Relaxed structures from a DFT study of interstitial N at the coincidence interface of Si-terminated CoSi2(111) with two sheets of graphene

They can include metastable forms and reference structures, such as a clean host or a free molecule. Learned potentials proposed many of the starting structures, and made any amorphous part.

A periodic cell (32 Co, 1 N and 64 Si atoms), relaxed in r2SCAN+rVV10:
97
Lattice="10.6141 0 0 0 10.6141 0 0 0 10.6141" pbc="T T T"
Co 7.959 2.637 0.003
Co 10.603 10.602 0.004
Si 3.974 6.62 0.995
Si 1.324 1.302 1.332
Si 3.973 1.314 1.324
Si 6.627 1.318 1.33
Si 9.28 1.315 1.324
Si 3.981 3.935 1.269
Si 1.316 3.966 1.333
Si 6.623 3.972 1.309
Si 9.275 3.966 1.331
Si 1.294 6.622 1.269
Si 6.658 6.613 1.268
Si 9.281 6.622 1.322
Si 1.323 9.271 1.31
Si 3.972 9.3 1.268
Si 6.627 9.277 1.332
Si 9.29 9.267 1.331
Co 10.603 2.635 2.65
Co 5.289 2.667 2.649
Co 2.621 5.268 2.649
Co 7.929 5.306 2.649
N 3.971 6.622 2.65
Co 7.959 10.603 2.649
Co 0.019 7.933 2.651
Co 5.326 7.97 2.65
Co 2.659 10.571 2.651
Si 1.321 1.307 3.969
Si 3.975 1.311 3.975
Si 6.624 1.323 3.968
Si 9.282 1.309 3.975
Si 3.976 3.939 4.03
Si 1.32 3.962 3.967
Si 6.625 3.968 3.989
Si 9.272 3.971 3.968
Si 1.29 6.626 4.032
Si 6.654 6.617 4.03
Si 9.281 6.617 3.977
Si 1.324 9.267 3.991
Si 3.966 9.303 4.031
Si 6.631 9.272 3.966
Si 9.287 9.272 3.969
Si 3.975 6.62 4.305
Co 2.637 2.627 5.306
Co 7.958 2.637 5.295
Co 10.596 5.283 5.306
Co 7.963 7.955 5.306
Co 5.311 10.61 5.304
Co 10.603 10.601 5.297
Co 5.314 5.277 5.363
Co 2.632 7.96 5.365
Si 1.31 1.309 6.623
Si 3.973 1.314 6.631
Si 6.639 1.311 6.622
Si 9.279 1.314 6.625
Si 3.971 3.937 6.646
Si 1.306 3.956 6.628
Si 6.645 3.952 6.649
Si 9.282 3.953 6.625
Si 1.295 6.612 6.649
Si 6.653 6.62 6.647
Si 9.28 6.623 6.63
Si 3.979 9.297 6.647
Si 6.638 9.287 6.628
Si 9.281 9.279 6.625
Si 3.971 6.621 6.726
Si 1.302 9.292 6.652
Co 2.639 0.007 7.958
Co 5.309 2.618 7.956
Co 10.6 2.63 7.957
Co 2.626 5.269 7.957
Co 7.976 5.285 7.956
Co 5.322 7.969 7.956
Co 10.586 7.953 7.957
Co 7.962 10.608 7.956
Si 3.977 6.617 9.188
Si 1.309 1.314 9.291
Si 3.975 1.311 9.283
Si 6.637 1.315 9.29
Si 9.282 1.31 9.288
Si 3.969 3.942 9.267
Si 6.645 3.947 9.262
Si 1.31 3.951 9.286
Si 9.28 3.959 9.288
Si 1.295 6.618 9.266
Si 6.652 6.627 9.265
Si 9.281 6.616 9.283
Si 1.303 9.287 9.264
Si 3.977 9.302 9.267
Si 6.641 9.283 9.286
Si 9.28 9.285 9.289
Co 5.316 5.278 10.55
Co 2.634 7.961 10.549
Co 2.637 2.629 10.61
Co 10.598 5.284 10.608
Co 7.965 7.956 10.608
Co 5.311 10.611 10.607

A periodic cell (32 Co, 1 N and 64 Si atoms), relaxed in r2SCAN+rVV10:
97
Lattice="10.6141 0 0 0 10.6141 0 0 0 10.6141" pbc="T T T"
Co 5.203 10.409 -0.001
Co 10.51 10.409 0.004
Si 1.214 1.099 1.306
Si 3.871 1.113 1.319
Si 6.536 1.109 1.316
Si 9.192 1.102 1.308
Si 3.871 3.75 1.313
Si 1.212 3.762 1.304
Si 6.534 3.755 1.317
Si 9.195 3.758 1.301
Si 1.239 6.407 1.299
Si 3.893 6.39 1.324
Si 6.512 6.386 1.32
Si 9.168 6.412 1.302
Si 1.275 9.056 1.334
Si 3.896 9.061 1.328
Si 6.509 9.066 1.332
Si 9.13 9.052 1.333
Co 5.203 2.434 2.639
Co 10.51 2.429 2.637
Co 2.542 5.076 2.635
Co 7.865 5.076 2.635
Co 10.51 7.745 2.604
Co 2.551 10.395 2.642
Co 7.854 10.396 2.643
Co 5.203 7.725 2.653
Si 9.195 6.406 3.949
Si 1.213 1.098 3.968
Si 3.874 1.106 3.957
Si 6.533 1.112 3.96
Si 9.195 1.093 3.965
Si 1.225 3.75 3.957
Si 3.87 3.754 3.96
Si 6.538 3.75 3.957
Si 9.183 3.755 3.959
Si 1.213 6.411 3.952
Si 3.874 6.392 3.957
Si 6.533 6.398 3.96
Si 1.225 9.055 3.956
Si 3.874 9.063 3.96
Si 6.533 9.056 3.956
Si 9.182 9.063 3.96
Co 2.543 2.428 5.281
Co 7.866 2.429 5.281
Co 5.205 5.07 5.277
Co 10.511 5.075 5.279
Co 2.554 7.722 5.274
Co 7.856 7.723 5.274
Co 5.205 10.394 5.264
Co 10.512 10.373 5.312
Si 1.24 1.093 6.614
Si 3.896 1.118 6.596
Si 6.514 1.115 6.592
Si 9.169 1.097 6.617
Si 1.213 3.746 6.615
Si 3.873 3.75 6.599
Si 9.196 3.743 6.612
Si 6.537 3.754 6.603
Si 1.216 6.402 6.609
Si 3.872 6.395 6.6
Si 6.537 6.391 6.597
Si 9.194 6.406 6.61
Si 1.278 9.066 6.583
Si 3.899 9.052 6.584
Si 6.511 9.057 6.589
Si 9.132 9.062 6.583
Co 5.205 2.448 7.93
Co 2.553 5.067 7.928
Co 7.858 5.07 7.928
Co 5.204 7.709 7.917
Co 10.512 7.709 7.912
Co 2.612 10.4 7.924
Co 7.797 10.401 7.926
Co 10.511 2.398 7.951
Si 1.275 1.128 9.26
Si 3.897 1.124 9.267
Si 6.511 1.128 9.271
Si 9.132 1.128 9.26
Si 1.225 3.75 9.263
Si 3.874 3.753 9.267
Si 6.534 3.752 9.263
Si 9.182 3.755 9.267
Si 1.275 6.377 9.27
Si 3.897 6.376 9.259
Si 6.511 6.381 9.264
Si 9.133 6.376 9.27
Si 1.552 9.056 9.26
Si 3.971 9.061 9.266
Si 6.437 9.057 9.264
Si 8.856 9.062 9.27
N 10.511 9.06 9.265
Co 2.55 2.434 10.602
Co 7.855 2.437 10.602
Co 5.202 5.056 10.6
Co 10.511 5.106 10.58
Co 2.611 7.717 10.605
Co 7.796 7.719 10.607

A periodic cell (32 Co, 1 N and 64 Si atoms), relaxed in r2SCAN+rVV10:
97
Lattice="10.6141 0 0 0 10.6141 0 0 0 10.6141" pbc="T T T"
Co 0.012 0.013 0.035
Co 5.153 5.171 0.02
N 3.014 2.303 1.093
Si 6.621 1.315 1.308
Si 9.231 1.314 1.318
Si 6.568 3.943 1.343
Si 9.187 4.004 1.309
Si 1.113 4.095 1.267
Si 3.906 6.604 1.32
Si 6.532 6.577 1.292
Si 1.232 6.657 1.32
Si 9.169 6.666 1.347
Si 3.913 9.221 1.311
Si 1.288 9.264 1.349
Si 6.559 9.278 1.316
Si 9.23 9.284 1.309
Si 1.362 1.408 1.422
Si 3.855 3.897 1.426
Si 4.158 1.078 1.54
Co 10.557 2.674 2.607
Co 2.544 5.265 2.599
Co 7.88 5.303 2.65
Co 5.245 7.929 2.631
Co 7.902 10.601 2.633
Co 5.345 2.614 2.731
Co 10.529 7.958 2.654
Co 2.608 10.525 2.706
Si 3.899 6.588 3.942
Si 1.265 1.317 3.964
Si 3.946 1.288 4.025
Si 6.634 1.285 4.032
Si 9.239 1.331 3.952
Si 1.256 3.964 3.975
Si 3.921 3.96 3.965
Si 6.614 3.974 4.013
Si 9.219 3.97 3.966
Si 1.248 6.612 3.958
Si 6.562 6.621 3.973
Si 9.214 6.619 3.974
Si 3.956 9.237 4.002
Si 1.236 9.256 3.985
Si 6.577 9.265 3.951
Si 9.213 9.286 3.975
Co 10.536 0.006 5.289
Co 2.595 2.641 5.292
Co 7.939 2.638 5.34
Co 5.243 5.29 5.284
Co 10.535 5.287 5.294
Co 2.588 7.929 5.276
Co 7.89 7.949 5.295
Co 5.282 10.577 5.314
Si 1.281 1.296 6.577
Si 3.922 1.279 6.607
Si 6.584 1.307 6.641
Si 1.276 3.994 6.587
Si 3.906 3.991 6.609
Si 6.557 3.959 6.624
Si 1.225 6.648 6.588
Si 3.937 6.633 6.593
Si 6.576 6.606 6.613
Si 9.201 6.614 6.623
Si 1.233 9.244 6.577
Si 3.961 9.218 6.593
Si 9.21 9.292 6.609
Si 9.269 1.342 6.668
Si 9.255 3.957 6.659
Si 6.592 9.269 6.656
Co 5.215 2.635 7.941
Co 2.578 5.379 7.902
Co 10.512 7.97 7.936
Co 2.6 10.499 7.87
Co 7.926 0.007 7.975
Co 0.051 2.655 8.032
Co 7.873 5.275 7.951
Co 5.263 7.913 7.963
Si 1.187 1.053 9.097
Si 3.901 1.25 9.175
Si 3.857 3.984 9.199
Si 1.124 4.263 9.17
Si 9.155 6.668 9.233
Si 6.562 1.32 9.273
Si 9.233 1.319 9.301
Si 6.547 3.945 9.27
Si 9.193 3.986 9.279
Si 3.923 6.603 9.285
Si 6.534 6.572 9.315
Si 1.242 6.697 9.261
Si 1.27 9.222 9.27
Si 3.927 9.244 9.264
Si 6.571 9.276 9.265
Si 9.229 9.292 9.314
Co 2.208 2.642 10.101
Co 7.899 2.644 10.595
Co 10.457 5.413 10.583
Co 2.598 7.936 10.608
Co 7.866 7.955 10.606
Co 5.228 10.605 10.576

A periodic cell (32 Co and 64 Si atoms), relaxed in r2SCAN+rVV10:
96
Lattice="10.6141 0 0 0 10.6141 0 0 0 10.6141" pbc="T T T"
Si 1.257 1.306 1.309
Si 3.91 1.312 1.313
Si 6.565 1.307 1.31
Si 9.217 1.312 1.313
Si 1.257 3.965 1.313
Si 3.91 3.96 1.309
Si 6.564 3.966 1.313
Si 9.218 3.96 1.31
Si 1.258 6.614 1.31
Si 3.91 6.619 1.313
Si 6.565 6.614 1.31
Si 9.217 6.619 1.313
Si 1.257 9.273 1.313
Si 3.911 9.267 1.31
Si 6.564 9.273 1.313
Si 9.218 9.267 1.31
Co 5.237 2.636 2.638
Co 10.545 2.636 2.638
Co 2.584 5.289 2.638
Co 7.891 5.29 2.638
Co 5.237 7.943 2.638
Co 10.544 7.943 2.638
Co 2.584 10.597 2.638
Co 7.891 10.597 2.638
Si 1.257 1.312 3.967
Si 3.911 1.307 3.963
Si 6.563 1.312 3.966
Si 9.218 1.307 3.963
Si 1.258 3.96 3.963
Si 3.91 3.966 3.967
Si 6.564 3.96 3.963
Si 9.217 3.966 3.967
Si 1.257 6.619 3.967
Si 3.911 6.614 3.963
Si 6.564 6.619 3.967
Si 9.218 6.614 3.963
Si 1.258 9.267 3.963
Si 3.91 9.273 3.967
Si 6.565 9.267 3.963
Si 9.217 9.273 3.967
Co 2.584 2.636 5.292
Co 7.891 2.636 5.291
Co 5.237 5.29 5.292
Co 10.544 5.29 5.292
Co 2.584 7.943 5.292
Co 7.891 7.943 5.292
Co 5.237 10.597 5.292
Co 10.544 10.596 5.292
Si 1.258 1.307 6.617
Si 3.91 1.312 6.62
Si 6.565 1.307 6.617
Si 9.217 1.312 6.62
Si 1.257 3.966 6.62
Si 3.911 3.96 6.617
Si 6.564 3.966 6.62
Si 9.218 3.96 6.616
Si 1.258 6.614 6.617
Si 3.91 6.619 6.62
Si 6.565 6.614 6.617
Si 9.217 6.619 6.62
Si 1.257 9.273 6.62
Si 3.911 9.267 6.617
Si 6.564 9.273 6.62
Si 9.218 9.267 6.617
Co 5.238 2.636 7.945
Co 10.544 2.636 7.944
Co 2.584 5.29 7.945
Co 7.891 5.29 7.945
Co 5.237 7.943 7.945
Co 10.545 7.943 7.945
Co 2.584 10.596 7.945
Co 7.891 10.596 7.945
Si 1.256 1.311 9.273
Si 3.911 1.306 9.27
Si 6.564 1.312 9.274
Si 9.218 1.307 9.27
Si 1.257 3.961 9.27
Si 3.91 3.966 9.274
Si 6.565 3.96 9.27
Si 9.217 3.966 9.274
Si 1.257 6.619 9.274
Si 3.911 6.614 9.27
Si 6.564 6.619 9.274
Si 9.218 6.614 9.27
Si 1.258 9.267 9.27
Si 3.91 9.273 9.274
Si 6.565 9.267 9.27
Si 9.217 9.273 9.274
Co 2.583 2.636 10.598
Co 7.891 2.636 10.599
Co 5.237 5.29 10.599
Co 10.544 5.29 10.599
Co 2.584 7.943 10.599
Co 7.891 7.943 10.599
Co 5.237 10.597 10.599
Co 10.544 10.596 10.599

A periodic cell (32 Co, 1 N and 64 Si atoms), relaxed in r2SCAN+rVV10:
97
Lattice="10.6141 0 0 0 10.6141 0 0 0 10.6141" pbc="T T T"
Co 5.325 0.002 0.021
Co 2.686 2.653 0.003
Co 7.994 2.655 0.043
Co 5.325 5.309 0.022
Co 10.607 5.368 0.018
Co 2.684 7.963 0.009
Co 7.946 7.962 0.025
Co 10.607 10.553 0.018
Si 1.338 1.001 1.351
Si 4.017 1.28 1.364
Si 6.642 1.327 1.356
Si 9.266 1.278 1.356
N 1.328 2.655 1.352
Si 4.015 4.031 1.359
Si 6.64 3.984 1.36
Si 9.264 4.032 1.352
Si 1.328 4.309 1.367
Si 6.642 6.63 1.357
Si 1.335 6.728 1.355
Si 4.013 6.655 1.356
Si 9.267 6.655 1.365
Si 1.334 9.196 1.362
Si 4.015 9.27 1.351
Si 6.639 9.294 1.359
Si 9.268 9.268 1.361
Co 7.956 0 2.695
Co 5.288 2.655 2.673
Co 10.595 2.657 2.712
Co 7.956 5.309 2.696
Co 2.675 5.369 2.698
Co 5.335 7.963 2.692
Co 10.598 7.961 2.707
Co 2.674 10.558 2.698
Si 1.337 1.279 4.042
Si 3.983 1.313 4.005
Si 6.633 1.341 4.011
Si 9.292 1.335 4.011
Si 1.338 4.032 4.039
Si 3.983 3.997 4.009
Si 6.633 3.97 4.008
Si 9.292 3.976 4.017
Si 6.64 6.633 4.023
Si 9.281 6.627 4.023
Si 1.329 6.656 4.04
Si 4.005 6.652 4.027
Si 1.329 9.269 4.035
Si 4.004 9.274 4.03
Si 6.641 9.292 4.02
Si 9.281 9.297 4.027
Co 5.317 0.01 5.341
Co 10.61 0.001 5.349
Co 2.649 2.655 5.312
Co 7.963 2.655 5.345
Co 5.317 5.301 5.341
Co 7.958 7.962 5.346
Co 10.612 5.311 5.35
Co 2.668 7.963 5.358
Si 1.334 1.327 6.663
Si 3.984 1.34 6.66
Si 6.642 1.324 6.664
Si 9.296 1.34 6.675
Si 1.333 3.983 6.667
Si 3.985 3.971 6.655
Si 6.64 3.986 6.667
Si 9.297 3.97 6.671
Si 1.335 6.631 6.664
Si 3.998 6.634 6.666
Si 6.64 6.626 6.664
Si 9.284 6.633 6.667
Si 1.333 9.293 6.666
Si 3.998 9.29 6.663
Si 6.641 9.298 6.667
Si 9.284 9.291 6.664
Co 2.67 -0.001 7.98
Co 7.965 0.009 7.989
Co 0.018 2.655 8.019
Co 5.319 2.655 7.986
Co 2.671 5.31 7.981
Co 7.965 5.301 7.989
Co 0 7.962 7.971
Co 5.324 7.963 7.984
Si 1.329 1.276 9.291
Si 3.99 1.335 9.313
Si 6.648 1.341 9.323
Si 9.3 1.313 9.322
Si 1.33 4.033 9.288
Si 3.989 3.975 9.319
Si 6.648 3.97 9.319
Si 9.299 3.997 9.326
Si 4.001 6.627 9.304
Si 6.641 6.632 9.311
Si 1.339 6.656 9.295
Si 9.277 6.651 9.3
Si 1.339 9.268 9.291
Si 4 9.298 9.307
Si 6.642 9.292 9.307
Si 9.276 9.272 9.303

A periodic cell (84 C, 36 Co, 1 N and 72 Si atoms), relaxed in r2SCAN+rVV10 with the first 69 atoms held:
193
Lattice="5.6295 9.7506 0 -11.259 0 0 0 0 20.6422" pbc="T T T"
C -9.938 0.454 15.361
C -2.432 0.453 15.366
C -4.844 0.918 15.366
C -1.091 0.918 15.361
C -7.257 1.382 15.364
C -3.504 1.382 15.369
C -9.669 1.847 15.358
C -5.916 1.847 15.364
C -8.33 2.31 15.364
C -0.823 2.311 15.358
C -3.235 2.775 15.366
C 0.517 2.775 15.361
C -5.648 3.239 15.358
C -1.894 3.239 15.364
C -8.061 3.704 15.366
C -4.308 3.704 15.361
C -6.72 4.168 15.361
C 0.786 4.169 15.366
C -1.627 4.632 15.364
C 2.126 4.632 15.369
C -4.04 5.097 15.358
C -0.287 5.098 15.364
C -6.452 5.561 15.358
C -2.7 5.56 15.364
C -5.112 6.025 15.361
C 2.394 6.025 15.366
C -0.019 6.489 15.358
C 3.735 6.489 15.364
C -2.432 6.954 15.366
C 1.321 6.954 15.361
C -4.844 7.419 15.366
C -1.091 7.419 15.361
C -3.504 7.883 15.369
C 4.002 7.883 15.364
C -5.916 8.348 15.364
C 1.59 8.347 15.358
C -0.823 8.812 15.358
C 2.929 8.811 15.364
C -3.236 9.276 15.366
C 0.517 9.275 15.361
C -1.895 9.74 15.364
C 5.611 9.74 15.358
Si -9.134 0.296 18.769
Si -5.378 0.299 18.769
Si -1.629 0.3 18.769
Si -3.504 3.547 18.769
Si 0.252 3.55 18.769
Si -7.258 3.551 18.769
Si -5.378 6.8 18.769
Si -1.629 6.801 18.769
Si 2.125 6.797 18.769
Co -9.133 2.464 19.424
Co -5.382 2.466 19.424
Co -1.626 2.467 19.424
Co -7.255 5.717 19.424
Co -3.503 5.714 19.424
Co 0.248 5.716 19.424
Co -5.382 8.966 19.424
Co -1.626 8.968 19.424
Co 2.126 8.964 19.424
Si -7.257 1.382 20.189
Si -3.504 1.382 20.186
Si 0.249 1.382 20.189
Si -5.38 4.632 20.189
Si -1.627 4.632 20.189
Si 2.126 4.632 20.186
Si -3.504 7.883 20.186
Si 0.249 7.883 20.189
Si 4.002 7.883 20.189
Si -9.128 2.462 1.067
Si -5.382 2.463 1.068
Si -1.633 2.463 1.067
Si -7.257 5.713 1.064
Si -3.504 5.714 1.064
Si 0.249 5.717 1.066
Si -5.38 8.964 1.06
Si -1.625 8.966 1.067
Si 2.122 8.964 1.066
Co -3.512 1.379 1.846
Co 0.25 1.382 1.838
Co -5.38 4.632 1.839
Co -1.627 4.631 1.842
Co 2.127 4.631 1.839
Co -3.503 7.881 1.832
Co 4.002 7.88 1.832
Co -7.25 1.379 1.85
Co 0.249 7.882 1.851
Si -9.132 0.297 2.56
Si -5.381 0.292 2.619
Si -1.628 0.296 2.553
Si -7.256 3.549 2.576
Si -3.504 3.548 2.574
Si 0.25 3.548 2.567
Si -5.38 6.8 2.568
Si -1.629 6.798 2.577
Si 2.127 6.797 2.575
Si -3.545 1.371 4.148
Si 0.241 1.372 4.134
Si -5.39 4.63 4.136
Si -1.642 4.624 4.136
Si 2.122 4.623 4.136
Si -3.505 7.877 4.125
Si 3.982 7.878 4.123
Si -7.234 1.368 4.153
Si 0.24 7.874 4.151
Co -1.668 0.296 4.84
Co -9.113 0.292 4.851
Co -7.256 3.541 4.879
Co -3.523 3.54 4.875
Co 0.241 3.544 4.865
Co -5.393 6.803 4.864
Co -1.64 6.795 4.879
Co 2.119 6.794 4.876
Co -5.387 0.263 4.952
Si -9.134 2.456 5.635
Si -1.643 2.459 5.631
Si -7.272 5.705 5.637
Si -3.508 5.705 5.629
Si 0.24 5.714 5.643
Si -5.391 8.991 5.58
Si -5.389 2.449 5.668
Si -1.647 8.941 5.707
Si 2.132 8.939 5.706
Si -9.123 0.304 7.141
Si -1.654 0.316 7.123
Si -5.39 6.757 7.105
Si -7.25 3.546 7.182
Si -3.527 3.543 7.176
Si 0.24 3.572 7.152
Si -1.619 6.761 7.166
Si 2.099 6.758 7.159
Si -5.379 0.213 7.259
Co -5.401 9.113 7.835
Co -9.117 2.457 7.919
Co -1.661 2.459 7.918
Co -7.255 5.732 7.93
Co -3.526 5.725 7.913
Co 0.242 5.707 7.936
Co -5.387 2.412 7.953
Co -1.729 8.891 8.038
Co 2.242 8.881 8.044
Si 0.241 1.514 8.496
Si -7.272 1.355 8.599
Si -3.505 1.355 8.595
Si -5.388 4.596 8.586
Si -1.652 4.615 8.587
Si 2.13 4.612 8.58
Si 0.248 7.866 8.64
Si -3.704 7.782 8.813
Si 4.234 7.762 8.881
N -5.354 8.151 9.398
C -6.201 0.388 12.023
C -2.447 0.389 12.041
C -8.615 0.854 12.041
C -4.861 0.853 12.019
C -7.274 1.318 12.019
C 0.233 1.318 12.046
C -9.685 1.783 12.036
C -2.18 1.783 12.025
C -4.593 2.246 12.018
C -0.84 2.247 12.026
C -7.005 2.711 12.018
C -3.253 2.711 12.016
C -9.417 3.175 12.018
C -5.665 3.174 12.026
C -8.077 3.64 12.021
C -0.571 3.639 12.011
C -2.985 4.104 12.022
C 0.769 4.103 12.013
C -5.397 4.568 12.049
C -1.644 4.568 12.014
C -7.809 5.033 12.04
C 1.036 5.497 12.022
C -1.375 5.962 12.028
C 2.377 5.961 12.038
C -0.036 6.425 12.029
C 0.233 7.818 12.035
C 1.574 8.282 12.041
C -0.84 8.747 12.04
C 1.842 9.675 12.032
C -4.056 5.032 12.052
C -6.469 5.497 12.068
C -3.789 6.425 12.083
C -6.2 6.888 12.103
C -2.448 6.89 12.058
C -4.86 7.353 12.121
C 2.645 7.354 12.052
C 3.986 7.818 12.077
C -2.18 8.283 12.061
C -4.593 8.747 12.109
C -3.253 9.211 12.075
C 4.255 9.212 12.071
C -5.665 9.676 12.083

A periodic cell (84 C, 36 Co, 1 N and 72 Si atoms), relaxed in r2SCAN+rVV10 with the first 69 atoms held:
193
Lattice="5.6295 9.7506 0 -11.259 0 0 0 0 20.6422" pbc="T T T"
C -9.938 0.454 15.361
C -2.432 0.453 15.366
C -4.844 0.918 15.366
C -1.091 0.918 15.361
C -7.257 1.382 15.364
C -3.504 1.382 15.369
C -9.669 1.847 15.358
C -5.916 1.847 15.364
C -8.33 2.31 15.364
C -0.823 2.311 15.358
C -3.235 2.775 15.366
C 0.517 2.775 15.361
C -5.648 3.239 15.358
C -1.894 3.239 15.364
C -8.061 3.704 15.366
C -4.308 3.704 15.361
C -6.72 4.168 15.361
C 0.786 4.169 15.366
C -1.627 4.632 15.364
C 2.126 4.632 15.369
C -4.04 5.097 15.358
C -0.287 5.098 15.364
C -6.452 5.561 15.358
C -2.7 5.56 15.364
C -5.112 6.025 15.361
C 2.394 6.025 15.366
C -0.019 6.489 15.358
C 3.735 6.489 15.364
C -2.432 6.954 15.366
C 1.321 6.954 15.361
C -4.844 7.419 15.366
C -1.091 7.419 15.361
C -3.504 7.883 15.369
C 4.002 7.883 15.364
C -5.916 8.348 15.364
C 1.59 8.347 15.358
C -0.823 8.812 15.358
C 2.929 8.811 15.364
C -3.236 9.276 15.366
C 0.517 9.275 15.361
C -1.895 9.74 15.364
C 5.611 9.74 15.358
Si -9.134 0.296 18.769
Si -5.378 0.299 18.769
Si -1.629 0.3 18.769
Si -3.504 3.547 18.769
Si 0.252 3.55 18.769
Si -7.258 3.551 18.769
Si -5.378 6.8 18.769
Si -1.629 6.801 18.769
Si 2.125 6.797 18.769
Co -9.133 2.464 19.424
Co -5.382 2.466 19.424
Co -1.626 2.467 19.424
Co -7.255 5.717 19.424
Co -3.503 5.714 19.424
Co 0.248 5.716 19.424
Co -5.382 8.966 19.424
Co -1.626 8.968 19.424
Co 2.126 8.964 19.424
Si -7.257 1.382 20.189
Si -3.504 1.382 20.186
Si 0.249 1.382 20.189
Si -5.38 4.632 20.189
Si -1.627 4.632 20.189
Si 2.126 4.632 20.186
Si -3.504 7.883 20.186
Si 0.249 7.883 20.189
Si 4.002 7.883 20.189
Si -9.138 2.46 1.066
Si -5.379 2.463 1.067
Si -1.629 2.462 1.066
Si -7.255 5.72 1.067
Si -3.506 5.715 1.065
Si 0.248 5.715 1.06
Si -5.383 8.966 1.069
Si -1.629 8.966 1.064
Si 2.127 8.967 1.067
Co -7.257 1.381 1.842
Co -3.503 1.381 1.849
Co -5.38 4.632 1.842
Co -1.629 4.632 1.833
Co 2.126 4.631 1.836
Co -3.503 7.882 1.836
Co 0.248 7.883 1.833
Co 4.004 7.888 1.849
Co 0.243 1.376 1.85
Si -9.134 0.296 2.575
Si -5.381 0.297 2.576
Si -1.633 0.299 2.62
Si -7.257 3.548 2.568
Si -3.504 3.549 2.576
Si 0.248 3.548 2.557
Si -5.379 6.799 2.574
Si -1.627 6.798 2.568
Si 2.125 6.8 2.557
Si -7.268 1.367 4.137
Si -3.512 1.372 4.15
Si -5.386 4.626 4.138
Si -1.638 4.612 4.125
Si 2.115 4.623 4.134
Si -3.506 7.868 4.134
Si 0.248 7.878 4.126
Si 0.22 1.347 4.152
Si 4.005 7.902 4.152
Co 0.228 3.511 4.846
Co 2.135 6.813 4.847
Co -9.148 0.28 4.876
Co -5.387 0.284 4.878
Co -7.263 3.537 4.865
Co -3.509 3.538 4.878
Co -5.384 6.797 4.876
Co -1.626 6.782 4.864
Co -1.66 0.302 4.953
Si -9.145 2.449 5.633
Si -5.384 2.452 5.643
Si -7.262 5.712 5.633
Si -3.517 5.702 5.633
Si 0.269 5.69 5.582
Si -1.636 8.961 5.631
Si -1.644 2.475 5.708
Si -5.396 8.959 5.668
Si 2.096 8.953 5.708
Si 0.249 3.513 7.132
Si -1.664 6.803 7.105
Si 2.143 6.794 7.135
Si -9.147 0.272 7.178
Si -5.407 0.318 7.163
Si -7.238 3.52 7.153
Si -3.547 3.537 7.162
Si -5.377 6.798 7.179
Si -1.703 0.325 7.26
Co 0.373 5.625 7.838
Co -9.155 2.43 7.919
Co -5.389 2.454 7.936
Co -7.251 5.725 7.918
Co -3.486 5.701 7.922
Co -1.624 8.934 7.917
Co -1.642 2.584 8.043
Co 2 8.895 8.042
Co -5.428 8.975 7.951
Si 2.239 4.55 8.495
Si -7.282 1.361 8.586
Si -3.52 1.374 8.64
Si 0.227 1.383 8.594
Si -5.391 4.637 8.581
Si -3.535 7.885 8.583
Si 3.973 7.873 8.599
Si 0.044 7.739 8.843
Si -1.616 4.86 8.857
N -0.46 6.114 9.402
C -6.257 0.419 12.03
C -2.504 0.42 12.026
C -8.671 0.884 12.012
C -4.917 0.884 12.03
C -7.33 1.348 12.01
C 0.176 1.349 12.022
C -9.742 1.813 12.017
C -2.236 1.814 12.033
C -4.65 2.277 12.025
C -0.897 2.278 12.038
C -7.061 2.742 12.01
C -3.309 2.742 12.036
C -5.722 3.205 12.021
C 1.785 3.206 12.026
C -8.134 3.67 12.018
C -5.454 4.599 12.027
C -7.866 5.064 12.026
C -4.114 5.063 12.049
C -6.526 5.528 12.023
C 2.32 5.992 12.05
C -6.257 6.92 12.018
C -4.917 7.384 12.025
C 2.588 7.385 12.044
C 3.929 7.849 12.018
C -4.65 8.778 12.02
C -3.309 9.242 12.024
C 4.198 9.243 12.018
C 1.785 9.706 12.039
C 5.537 9.706 12.017
C -0.627 3.67 12.06
C -3.042 4.135 12.056
C 0.713 4.135 12.057
C -1.701 4.6 12.084
C 0.98 5.527 12.084
C -1.433 5.993 12.121
C -3.845 6.456 12.051
C -0.092 6.455 12.122
C -2.504 6.92 12.083
C 0.176 7.848 12.094
C -2.237 8.313 12.057
C 1.517 8.313 12.063
C -0.896 8.777 12.064
